Relaxed structures: Ca6HfS8

In Ca6HfS8, a fraction x of the S atoms was replaced by Se. Every composition used one cell of 15 atoms with 8 of these sites, and the atoms and the lattice relaxed.

Ca6HfS8 (Fm-3m), relaxed in LDA (VASP):
{"group": "Fm-3m", "cell": {"a": 11.054}, "sites": [["Ca", "24d", 0, 0.25, 0.25], ["Hf", "4a", 0, 0, 0], ["S", "8c", 0.25, 0.25, 0.25], ["S", "24e", 0, 0, 0.2301]]}

Ca6HfS8 (Fm-3m), relaxed in r2SCAN+D3(BJ) (our DFT code):
{"group": "Fm-3m", "cell": {"a": 11.227}, "sites": [["Ca", "24d", 0, 0.25, 0.25], ["Hf", "4a", 0, 0, 0], ["S", "8c", 0.25, 0.25, 0.25], ["S", "24e", 0, 0, 0.2294]]}

Ca6HfS8 (Fm-3m), relaxed in optB88-vdW (CP2K):
{"group": "Fm-3m", "cell": {"a": 11.286}, "sites": [["Ca", "24d", 0, 0.25, 0.25], ["Hf", "4a", 0, 0, 0], ["S", "8c", 0.25, 0.25, 0.25], ["S", "24e", 0, 0, 0.229]]}

Ca6HfSe2S6 (Fm-3m), relaxed in LDA (VASP):
{"group": "Fm-3m", "cell": {"a": 11.199}, "sites": [["Ca", "24d", 0, 0.25, 0.25], ["Hf", "4a", 0, 0, 0], ["S", "24e", 0, 0, 0.2279], ["Se", "8c", 0.25, 0.25, 0.25]]}

Ca6HfSe5S3 (Fmm2), relaxed in LDA (VASP):
{"group": "Fmm2", "cell": {"a": 11.265, "b": 11.428, "c": 11.361}, "sites": [["Ca", "8b", 0.25, 0.25, 0.001], ["Ca", "8c", 0, 0.2467, 0.2505], ["Ca", "8d", 0.2463, 0, 0.2506], ["Hf", "4a", 0, 0, 0.0019], ["S", "4a", 0, 0, 0.2252], ["S", "8c", 0, 0.2225, 0.0004], ["Se", "4a", 0, 0, 0.7651], ["Se", "8b", 0.25, 0.25, 0.251], ["Se", "8d", 0.2384, 0, 0.0005]]}

Ca6HfSe5S3 (Fmm2), relaxed in r2SCAN+D3(BJ) (our DFT code):
{"group": "Fmm2", "cell": {"a": 11.444, "b": 11.608, "c": 11.541}, "sites": [["Ca", "8b", 0.25, 0.25, 0.0009], ["Ca", "8c", 0, 0.2469, 0.2504], ["Ca", "8d", 0.2465, 0, 0.2505], ["Hf", "4a", 0, 0, 0.002], ["S", "4a", 0, 0, 0.2246], ["S", "8c", 0, 0.2219, 0.0005], ["Se", "4a", 0, 0, 0.766], ["Se", "8b", 0.25, 0.25, 0.251], ["Se", "8d", 0.2377, 0, 0.0004]]}

Ca6HfSe5S3 (Fmm2), relaxed in optB88-vdW (CP2K):
{"group": "Fmm2", "cell": {"a": 11.505, "b": 11.684, "c": 11.611}, "sites": [["Ca", "8b", 0.25, 0.25, 0.0013], ["Ca", "8c", 0, 0.2467, 0.2506], ["Ca", "8d", 0.2462, 0, 0.2507], ["Hf", "4a", 0, 0, 0.0014], ["S", "4a", 0, 0, 0.2239], ["S", "8c", 0, 0.2212, 0.0005], ["Se", "4a", 0, 0, 0.7649], ["Se", "8b", 0.25, 0.25, 0.2513], ["Se", "8d", 0.2387, 0, 0.0005]]}

Ca6HfSe7S (I4mm), relaxed in PBEsol (our DFT code):
{"group": "I4mm", "cell": {"a": 8.174, "c": 11.64}, "sites": [["Ca", "4b", 0, 0.5, 0.4991], ["Ca", "8c", 0.2467, 0.2467, 0.7497], ["Hf", "2a", 0, 0, 0.9975], ["S", "2a", 0, 0, 0.7787], ["Se", "2a", 0, 0, 0.2302], ["Se", "4b", 0, 0.5, 0.2491], ["Se", "8c", 0.2335, 0.2335, 0.9996]]}

Ca6HfSe7S (I4mm), relaxed in LDA (VASP):
{"group": "I4mm", "cell": {"a": 8.081, "c": 11.506}, "sites": [["Ca", "4b", 0, 0.5, 0.4991], ["Ca", "8c", 0.2465, 0.2465, 0.7496], ["Hf", "2a", 0, 0, 0.9977], ["S", "2a", 0, 0, 0.7779], ["Se", "2a", 0, 0, 0.2312], ["Se", "4b", 0, 0.5, 0.2491], ["Se", "8c", 0.2343, 0.2343, 0.9996]]}

Ca6HfSe8 (Fm-3m), relaxed in LDA (VASP):
{"group": "Fm-3m", "cell": {"a": 11.506}, "sites": [["Ca", "24d", 0, 0.25, 0.25], ["Hf", "4a", 0, 0, 0], ["Se", "8c", 0.25, 0.25, 0.25], ["Se", "24e", 0, 0, 0.2325]]}

Ca6HfSe8 (Fm-3m), relaxed in optB88-vdW (CP2K):
{"group": "Fm-3m", "cell": {"a": 11.764}, "sites": [["Ca", "24d", 0, 0.25, 0.25], ["Hf", "4a", 0, 0, 0], ["Se", "8c", 0.25, 0.25, 0.25], ["Se", "24e", 0, 0, 0.2324]]}
